Relaxed structures: amorphous W78B17N5

A learned potential made each cell by melting and quenching, and DFT then relaxed it at 0 K.

A cell of the glass, with its volume free (17 B, 5 N and 78 W atoms), relaxed in r2SCAN:
100
Lattice="11.2294 0 0 0 11.2294 0 0 0 11.2294" pbc="T T T"
B 5.968 1.911 0.748
W 1.165 3.073 0.733
W 1.111 0.52 0.752
W 8.648 4.329 0.941
N 6.856 7.625 0.881
W 8.081 1.196 0.966
W 3.782 1.563 1.122
W 3.837 6.128 1.083
W 8.121 9.254 1.211
W 5.833 10.84 1.332
W 6.018 3.938 1.578
B 10.887 4.383 1.627
W 1.041 9.254 1.61
W 1.068 6.184 1.804
W 5.061 8.201 1.982
W 3.28 3.861 2.241
B 2.795 7.908 2.371
W 10.122 2.438 2.527
W 7.482 6.562 2.507
W 10.183 10.944 2.495
W 3.294 10.421 2.577
B 7.76 10.915 2.643
W 10.136 8.005 2.699
W 1.689 1.437 3.2
W 5.637 1.625 3.185
W 9.723 5.378 3.165
B 1.34 7.85 3.391
W 0.9 3.967 3.593
W 7.665 3.726 3.723
W 5.293 5.153 3.786
W 6 10.137 3.885
W 2.741 6.104 3.965
W 8.166 1.237 4.195
W 8.762 9.631 4.292
W 0.749 9.741 4.368
W 6.071 7.567 4.515
B 8.708 7.33 4.554
W 3.62 8.565 4.595
W 3.4 3.331 4.836
W 11.225 6.642 4.853
W 3.483 0.228 5.027
W 10.642 0.915 4.998
N 1.419 0.496 5.067
N 4.781 1.806 5.069
W 10.203 3.547 5.39
W 8.224 5.471 5.691
W 5.907 3.421 5.767
W 6.239 0.61 6.029
B 5.008 9.966 6.024
W 1.53 4.815 6.223
W 4.313 5.839 6.215
B 11.079 8.877 6.229
W 7.44 8.7 6.316
W 1.855 7.714 6.464
B 3.165 9.627 6.486
W 1.649 2.124 6.575
B 10.554 5.434 6.615
W 8.177 2.576 6.828
W 9.41 10.492 6.779
W 1.13 10.633 6.895
W 9.641 7.422 7.015
W 4.79 8.302 7.43
W 10.498 1.749 7.734
N 5.562 6.478 7.719
W 3.827 0.069 7.84
N 3.513 2.074 7.774
W 3.351 4.038 8.007
W 6.374 4.643 8.144
W 5.578 2.1 8.154
W 9.428 4.6 8.234
W 6.503 10.303 8.184
W 0.702 6.272 8.493
W 7.36 6.987 8.666
W 11.199 8.897 8.688
W 2.6 8.941 8.754
B 10.208 10.997 8.781
W 0.719 3.458 9.006
W 8.272 0.874 9.143
W 1.104 0.304 9.293
B 9.653 6.858 9.279
W 8.652 9.155 9.275
B 4.603 9.874 9.254
W 4.323 6.376 9.422
W 2.967 1.957 9.857
B 8.485 5.438 10.104
W 5.557 0.628 10.214
W 7.345 3.123 10.199
W 4.806 3.73 10.505
W 2.404 4.821 10.547
W 10.154 2.224 10.63
W 6.013 8.812 10.552
B 1.051 9.627 10.601
W 10.769 5.293 10.743
W 1.784 7.471 10.742
B 7.525 10.623 10.704
W 6.554 5.928 11.047
B 3.964 7.954 10.998
W 10.098 10.623 10.967
W 3.366 10.126 11.093
W 10.433 7.956 11.216

A cell of the glass, with its volume free (17 B, 5 N and 78 W atoms), relaxed in r2SCAN:
100
Lattice="11.2101 0 0 0 11.2101 0 0 0 11.2101" pbc="T T T"
W 9.512 0.159 0.404
W 8.587 2.606 0.517
W 5.536 2.797 0.632
W 7.825 9.324 0.802
W 4.762 5.333 0.885
W 0.111 6.601 0.961
W 2.063 8.618 1.028
W 4.987 9.475 1.146
W 3.543 0.729 1.371
W 0.873 1.923 1.373
B 4.037 7.344 1.509
B 1.197 4.365 1.669
W 7.31 4.874 1.865
W 10.786 9.401 1.981
B 9.932 1.493 2.195
W 10.095 3.862 2.341
W 6.467 7.504 2.29
W 6.38 0.674 2.433
W 3.426 3.405 2.452
W 9.376 6.668 2.589
N 5.402 2.521 2.666
N 8.022 3.217 2.658
W 2.495 5.976 2.721
B 8.448 8.678 2.818
B 0.271 5.602 3.023
B 4.458 10.651 3.071
B 2.173 1.629 3.232
W 2.062 10.529 3.269
W 8.88 10.866 3.276
W 5 5.8 3.528
W 3.79 8.441 3.466
W 0.833 7.777 3.807
W 6.484 9.653 3.77
W 0.039 1.04 3.948
W 1.116 3.627 3.961
W 4.244 1.484 4.125
B 11.074 10.013 4.094
W 8.722 2.099 4.214
W 6.332 3.43 4.176
W 7.728 6.014 4.352
W 9.629 8.377 4.671
B 1.482 5.686 4.882
W 10.333 5.345 4.968
W 3.494 4.329 5.259
W 6.433 0.546 5.384
W 5.777 7.829 5.389
W 4.002 10.359 5.556
W 2.108 1.707 5.692
W 3.201 7.019 5.672
N 7.245 2.377 5.789
W 1.293 9.756 5.931
W 9.675 10.841 5.938
W 6.027 5.367 6.097
W 8.408 4.014 6.28
W 10.622 2.366 6.352
N 8.791 9.007 6.374
B 4.229 1.269 6.514
B 0.478 0.473 6.552
W 0.46 7.053 6.568
W 8.442 6.941 6.79
W 0.937 4.35 6.883
W 6.963 9.475 7.029
W 5.72 2.938 7.155
W 8.177 1.332 7.38
B 4.376 4.982 7.369
B 9.957 5.233 7.384
W 3.917 8.893 7.744
W 3.07 3.208 7.788
W 10.198 8.854 7.826
W 2.535 0.136 7.941
W 5.5 0.193 8.105
W 5.683 6.986 8.094
W 2.693 6.217 8.224
W 10.673 0.185 8.665
W 7.62 5.072 8.668
W 9.726 3.304 8.818
W 1.525 8.756 9.023
W 11.038 6.115 9.101
W 1.142 2.167 9.233
B 1.529 4.485 9.213
W 8.255 10.622 9.27
W 8.331 7.746 9.414
W 7.046 2.462 9.489
W 4.919 4.639 9.53
W 4.3 1.824 9.657
W 6.044 9.222 9.707
W 3.589 10.436 10.225
W 4.014 7.664 10.289
B 10.531 1.791 10.528
W 10.521 8.937 10.545
N 9.913 7.03 10.635
B 2.422 1.261 10.781
B 6.804 4.444 10.865
W 2.181 6.02 10.868
W 6.516 6.794 10.925
W 1.032 10.895 10.896
W 6.255 0.38 11.001
W 0.011 3.972 10.951
W 8.965 5.341 11.013
W 2.801 3.447 11.101

A cell of the glass, with its volume free (17 B, 5 N and 78 W atoms), relaxed in r2SCAN:
100
Lattice="11.2355 0 0 0 11.2355 0 0 0 11.2355" pbc="T T T"
W 3.103 4.452 0.009
W 0.843 2.005 0.142
B 3.387 9.227 0.145
W 10.913 10.312 0.09
W 6.923 0.892 0.155
B 3.328 2.209 0.151
W 2.654 0.033 0.346
W 10.047 3.759 0.258
B 4.693 1.023 0.556
W 4.066 7.24 0.675
W 1.358 8.431 0.915
W 5.395 10.009 0.895
B 2.142 6.262 1.029
W 9.491 1.102 1.392
W 8.077 9.835 1.493
W 0.949 4.531 1.623
W 7.991 5.515 1.569
W 5.233 3.017 1.651
B 8.423 7.702 1.865
W 2.484 2.545 2.248
B 9.944 4.36 2.303
W 0.995 11.228 2.326
W 10.354 6.498 2.357
W 7.96 3.017 2.493
W 3.85 5.202 2.459
W 6.013 7.371 2.491
W 3.421 9.289 2.533
W 4.111 0.663 2.809
W 10.254 9.215 2.802
W 6.978 0.647 2.94
W 10.985 2.425 3.051
W 1.664 6.733 3.153
B 9.046 11.111 3.254
B 5.99 2.493 3.669
W 6.357 5.059 3.848
W 5.703 9.647 3.799
N 11.194 7.727 3.986
W 8.253 7.369 4.102
W 1.44 9.216 4.178
W 1.407 4.189 4.267
W 9.237 4.523 4.32
W 4.097 3.229 4.513
W 3.818 7.093 4.554
W 10.867 11.12 4.714
W 2.223 0.89 4.832
W 9.099 1.673 4.922
W 8.003 10.137 4.969
W 5.243 0.753 5.186
N 1.762 6.065 5.154
B 10.891 3.176 5.332
W 10.826 6.171 5.299
W 7.055 3.119 5.604
W 6.067 7.737 5.635
W 3.727 9.536 5.656
W 10.343 8.659 5.789
B 7.331 0.906 6.245
W 2.089 3.012 6.396
W 5.307 5.235 6.353
N 3.914 3.842 6.501
W 8.094 5.846 6.452
W 0.076 1.489 6.916
W 1.24 9.94 6.861
W 1.514 5.744 7.12
W 9.217 0.002 7.231
W 9.51 3.611 7.152
W 8.146 8.508 7.171
W 3.101 0.453 7.348
W 6.095 10.576 7.273
W 4.965 2.31 7.371
B 5.177 8.626 7.413
W 3.362 7.437 7.757
B 3.908 9.72 7.975
N 1.928 4.072 8.235
W 10.455 6.606 8.222
B 1.085 7.877 8.251
W 6.828 4.198 8.393
W 7.274 1.586 8.547
W 6.327 6.864 8.496
W 3.908 4.791 8.563
W 10.344 9.286 8.678
W 0.699 0.369 9.149
W 0.036 3.967 9.125
W 2.517 2.377 9.197
B 8.935 3.297 9.277
B 8.475 7.809 9.306
W 2.115 9.427 9.53
W 4.802 0.19 9.575
W 4.888 8.741 9.72
W 7.583 9.945 9.67
W 9.53 1.212 9.831
W 8.631 5.527 9.77
B 4.042 6.593 9.786
W 5.143 2.746 10.124
W 1.707 6.429 10.06
B 0.367 8.135 10.064
W 5.736 5.367 10.858
W 7.563 3.304 11.03
N 8.726 10.976 11.115
W 7.021 7.693 11.186
W 9.761 7.652 11.204

A cell of the glass, with its volume free (17 B, 5 N and 78 W atoms), relaxed in r2SCAN:
100
Lattice="11.2294 0 0 0 11.2294 0 0 0 11.2294" pbc="T T T"
W 7.736 2.072 0.011
W 6.253 4.591 0.494
W 3.318 4.232 0.567
N 0.655 9.833 0.635
B 3.422 1.916 0.696
N 2.609 7.66 0.724
N 4.609 5.786 0.848
B 10.421 6.581 0.802
B 6.016 9.67 0.948
W 5.916 7.371 1.158
W 2.021 0 1.361
W 5.08 0.442 1.435
W 10.324 1.595 1.384
W 3.82 9.231 1.377
W 1.008 5.007 1.635
W 8.001 10.781 1.58
W 0.801 7.683 1.753
B 10.492 3.654 1.986
B 7.508 5.971 2.144
W 8.7 8.038 2.059
B 8.235 1.557 2.166
W 8.175 3.686 2.197
W 1.998 2.494 2.298
W 3.34 6.601 2.28
W 5.036 2.874 2.404
W 10.698 10.113 2.373
W 9.864 5.695 2.815
W 5.843 9.469 3.295
W 5.827 5.245 3.425
W 0.771 0.694 3.647
W 2.238 9.072 3.635
W 3.838 0.32 3.695
W 3.132 4.372 3.727
W 6.664 1.148 3.775
W 11.114 3.432 4.02
W 9.291 1.388 4.149
W 8.272 9.755 4.092
W 1.222 6.19 4.222
W 10.552 8.104 4.185
W 7.906 6.866 4.434
B 0.394 9.976 4.491
N 5.869 6.956 4.648
W 8.028 4.097 4.802
W 3.848 7.007 4.935
W 2.628 2.21 5.072
W 3.973 9.431 5.537
B 0.142 1.692 5.65
W 5.305 3.01 5.575
W 10.352 5.678 5.704
B 7.417 2.107 5.844
W 1.896 11.128 5.878
W 1.194 8.544 6.098
W 6.345 8.528 6.064
W 10.476 10.905 6.129
W 7.94 11.195 6.235
W 5.212 0.368 6.286
W 5.908 5.671 6.285
W 1.019 3.683 6.438
W 3.414 4.726 6.404
W 9.184 8.309 6.429
W 9.553 2.71 6.753
B 7.156 3.628 6.934
W 8.286 5.65 7.292
W 1.335 6.221 7.273
B 4.898 9.536 7.613
W 3.89 7.406 7.69
W 3.574 2.052 7.827
N 9.136 10.039 7.84
B 10.362 6.451 7.863
W 0.902 1.435 7.997
W 6.724 1.726 8.136
W 2.847 10.164 8.082
B 1.772 8.193 8.267
W 6.982 9.892 8.256
W 5.354 4.392 8.441
W 11.179 9.521 8.366
B 4.976 11.21 8.572
W 11.004 4.178 8.659
W 9.004 7.889 8.927
W 2.623 4.599 9.017
B 2.217 6.839 9.212
W 6.371 6.776 9.189
W 7.858 3.922 9.299
B 9.375 5.665 9.269
W 9.896 1.97 9.556
W 8.995 10.861 9.833
W 0.098 6.644 9.946
W 4.878 9.174 9.975
W 0.485 11.217 10.22
W 3.34 0.248 10.317
W 4.888 2.563 10.316
W 4.008 6.669 10.377
W 1.989 8.805 10.445
W 6.288 0.101 10.472
B 1.079 4.627 10.633
W 1.491 2.437 10.689
W 7.503 8.837 10.82
W 10.152 4.232 11.179
W 8.397 6.242 11.224
W 10.249 8.833 11.191

A cell of the glass, with its volume free (17 B, 5 N and 78 W atoms), relaxed in r2SCAN:
100
Lattice="11.2022 0 0 0 11.2022 0 0 0 11.2022" pbc="T T T"
B 3.26 4.345 0.164
W 7.57 8.294 0.152
W 2.367 9.33 0.177
W 10.528 7.842 0.501
W 4.975 8.639 0.542
W 6.814 10.757 0.702
W 2.886 1.87 0.767
W 3.13 6.628 0.825
W 9.022 1.401 0.925
W 5.939 1.993 1.188
W 0.21 2.608 1.199
W 0.112 10.656 1.163
N 2.214 11.107 1.336
W 10.097 4.964 1.456
N 0.964 8.654 1.758
W 4.251 10.902 1.918
W 4.692 4.229 1.982
W 7.497 4.546 1.957
W 8.946 9.927 2.057
W 5.805 6.743 2.314
W 8.472 7.191 2.313
W 2.131 4.203 2.37
W 0.869 6.632 2.602
B 10.778 1.103 2.657
W 2.852 8.666 2.932
W 6.464 9.314 2.859
W 1.718 0.178 3.317
W 9.38 2.885 3.287
B 0.019 4.399 3.32
W 6.896 0.669 3.397
W 4.056 1.881 3.372
W 0.015 9.027 3.577
W 3.448 6.309 3.737
W 6.562 3.311 3.937
W 9.927 6.191 4.11
W 0.939 2.517 4.187
W 9.838 0.141 4.425
B 5.4 5.377 4.464
W 4.312 10.403 4.618
B 1.62 7.569 4.712
W 5.663 7.758 4.733
W 8.667 8.747 4.698
W 3.64 3.915 4.925
W 1.214 5.35 5.135
W 7.549 5.782 5.143
B 3.408 8.187 5.12
B 10.312 2.188 5.214
W 1.641 9.688 5.614
W 5.588 1.79 5.712
W 6.835 10.452 5.66
W 2.894 1.217 5.789
W 8.337 1.836 5.819
B 5.865 4.225 5.925
W 10.016 4.214 5.927
B 10.557 9.775 5.853
B 7.742 3.971 6.311
W 10.594 7.539 6.439
N 3.372 10.57 6.581
W 11.192 0.867 6.815
W 4.763 6.106 6.807
W 7.555 7.811 6.844
W 1.527 3.211 6.858
B 2.668 5.152 6.884
W 2.163 7.33 7.042
W 4.744 8.888 6.95
B 7.116 0.824 7.418
W 8.825 10.387 7.387
W 4.101 3.382 7.517
W 4.92 0.451 7.829
W 6.713 3.036 7.974
W 0.355 5.233 8.144
W 8.798 5.27 8.142
W 0.054 9.579 8.074
N 1.143 0.032 8.432
B 0.013 2.708 8.389
W 2.698 9.785 8.48
W 9.149 1.772 8.564
W 2.613 1.313 8.676
B 5.297 4.92 8.72
W 6.479 6.887 8.883
N 4.699 9.757 8.871
W 9.289 7.903 9.062
W 6.683 9.489 9.124
W 3.054 5.366 9.211
B 6.868 4.785 9.376
W 3.993 7.745 9.497
W 1.078 7.525 9.562
W 7.009 0.943 9.727
W 1.741 3.217 9.923
W 0.06 0.85 9.982
B 10.354 6.069 9.982
W 4.725 2.962 10.139
W 10.253 3.665 10.174
W 9.224 10.373 10.316
B 0.175 9.541 10.366
W 4.519 0.069 10.452
W 7.681 3.285 10.662
W 8.272 5.854 10.857
W 5.385 5.619 10.99
W 1.039 5.394 11.162

A cell of the glass, with its volume free (17 B, 5 N and 78 W atoms), relaxed in r2SCAN:
100
Lattice="11.1965 0 0 0 11.1965 0 0 0 11.1965" pbc="T T T"
W 10.388 2.677 0.046
B 1.708 7.861 0.055
W 4.153 7.915 0.166
W 7.507 3.639 0.375
B 9.637 6.97 0.734
W 0.389 5.435 0.846
B 9.271 10.356 0.86
N 9.58 4.342 0.952
W 2.434 9.785 0.991
B 2.547 4.731 1.139
W 0.151 0.168 1.287
W 11.071 8.632 1.312
W 5.534 1.999 1.355
W 8.534 1.308 1.519
W 1.352 2.795 1.593
W 5.487 9.702 1.605
B 6.149 4.626 1.888
W 8.074 8.608 1.859
W 8.21 5.697 2.151
W 5.401 6.808 2.222
W 2.34 6.886 2.168
W 3.165 0.868 2.261
B 10.428 1.774 2.373
W 4.089 4.047 2.654
W 10.256 3.865 2.844
W 10.626 6.687 2.981
N 9.726 8.571 3.049
W 7.233 3.107 3.214
W 9.784 10.623 3.189
W 6.761 0.118 3.329
N 7.293 7.054 3.368
W 1.248 9.894 3.495
W 3.787 9.249 3.574
W 1.624 4.529 3.707
W 0.725 1.544 3.883
B 2.823 2.55 3.974
W 6.248 8.576 4.212
W 6.179 5.211 4.288
W 5.07 2.038 4.368
W 3.768 6.686 4.431
W 9.069 1.68 4.462
B 11.021 5.185 4.825
W 2.818 0.384 4.993
W 8.801 4.592 5.006
B 10.006 6.526 5.033
W 1.181 7.055 5
W 10.297 8.722 5.144
W 3.891 4.208 5.541
W 8.095 10.289 5.489
W 7.998 7.245 5.592
W 5.259 10.738 5.639
B 7.002 1.115 5.658
B 4.653 8.394 5.695
W 11.162 0.025 5.919
W 10.789 3.221 5.896
B 1.314 4.87 6.012
W 2.613 9.106 6.099
W 2.009 2.554 6.375
W 6.562 3.205 6.643
W 5.501 6.204 6.688
B 7.616 5.295 6.816
W 8.982 1.134 7.117
W 10.193 6.292 7.109
W 6.388 8.735 7.15
W 4.333 1.67 7.203
W 2.624 6.424 7.272
B 4.165 8.125 7.363
W 0.508 8.663 7.485
W 1.966 0.042 7.814
W 9.172 4.005 7.888
W 9.148 9.33 7.854
W 6.778 0.175 8.007
N 0.685 6.606 8.145
B 10.824 10.867 8.118
W 3.908 4.208 8.347
W 1.067 4.444 8.316
W 11.175 1.961 8.487
W 7.977 6.94 8.458
W 4.458 10.194 8.474
B 2.318 2.323 8.672
W 6.681 4.654 8.984
W 4.969 6.898 9.075
B 3.509 1.091 9.223
W 2.646 8.541 9.167
N 10.592 3.771 9.435
W 8.107 2.23 9.466
W 5.52 2.324 9.69
W 11.11 7.151 9.93
W 9.613 0.18 10
W 6.441 9.088 9.955
W 0.421 9.763 10.011
W 2.54 5.887 10.316
W 9.264 5.342 10.371
W 1.609 0.899 10.512
W 8.887 8.674 10.561
W 4.32 0.03 10.928
W 3.212 2.875 10.949
W 7.071 0.011 11.121
W 4.875 4.853 11.187
W 6.915 6.595 11.159
